Crystal record: Na2BaSiS4 (I-42m)

Na2BaSiS4 was built from Na2BaSiSe4 (I-42m; itself a constructed crystal) by replacing Se by S.

Method
The geometry is from r2SCAN (our DFT code, 500 eV cutoff) under symmetry constraints. Single-point runs followed with the hybrid HSE06 (our DFT code). Values from PBEsol (our DFT code) and the machine-learned potential PET-OMAD-S+D3(BJ) follow a separate relaxation.

Computing times, on virtual CPUs of a shared AMD EPYC server
Method | k-points | One run
r2SCAN (our DFT code) | 5×5×5 | 40 s on 1 CPU
PBEsol (our DFT code) | 5×5×5 | 30 s on 1 CPU
mBEEF (VASP) | 5×5×5 | not given
SCAN (VASP) | 5×5×5 | not given
HSE06 (our DFT code) | 3×3×3 | 39 s on 1 CPU
HISS (our DFT code) | 3×3×3 | 41 s on 1 CPU
PET-OMAD-S+D3(BJ) | n/a | under 1 s on 1 CPU
One run is the wall time to compute the 8-atom cell from scratch, at fixed geometry with those k-points, plus any analysis of its bands, orbitals and charges, which differs between methods.

The formation energy's elemental references include the S8 molecule.

Structure
{"space_group": "I-42m (No. 121)", "abc_angstrom": [7.064, 7.064, 7.895], "angles": [90, 90, 90], "sites": [["Na", "4d", 0, 0.5, 0.25], ["Si", "2b", 0, 0, 0.5], ["S", "8i", 0.1773, 0.1773, 0.3487], ["Ba", "2a", 0, 0, 0]]}

Si has 4 S at 2.14 Å.

Properties
Property | Method and value
Band gap (eV) | r2SCAN gives 3.35, HSE06 gives 3.97, PBEsol gives 2.84
Formation energy (eV/atom) | r2SCAN gives −1.551, PBEsol gives −1.349, PET-OMAD-S+D3(BJ) gives −1.455
Volume per atom (Å³) | r2SCAN gives 24.62, PBEsol gives 23.99, PET-OMAD-S+D3(BJ) gives 22.97
Mean static permittivity | r2SCAN gives 9.4, PBEsol gives 10.4
Bulk modulus (GPa) | PBEsol gives 36
Harmonic-mean electron mass (m_e) | r2SCAN gives 0.484, PBEsol gives 0.480
Harmonic-mean hole mass (m_e) | r2SCAN gives 1.29, PBEsol gives 1.23

In r2SCAN the gap is direct; the valence edge is mainly S p.

Stability
At 0 K, r2SCAN finds no imaginary vibration at the zone centre, though PBEsol in the program VASP finds almost no stiffness against one strain.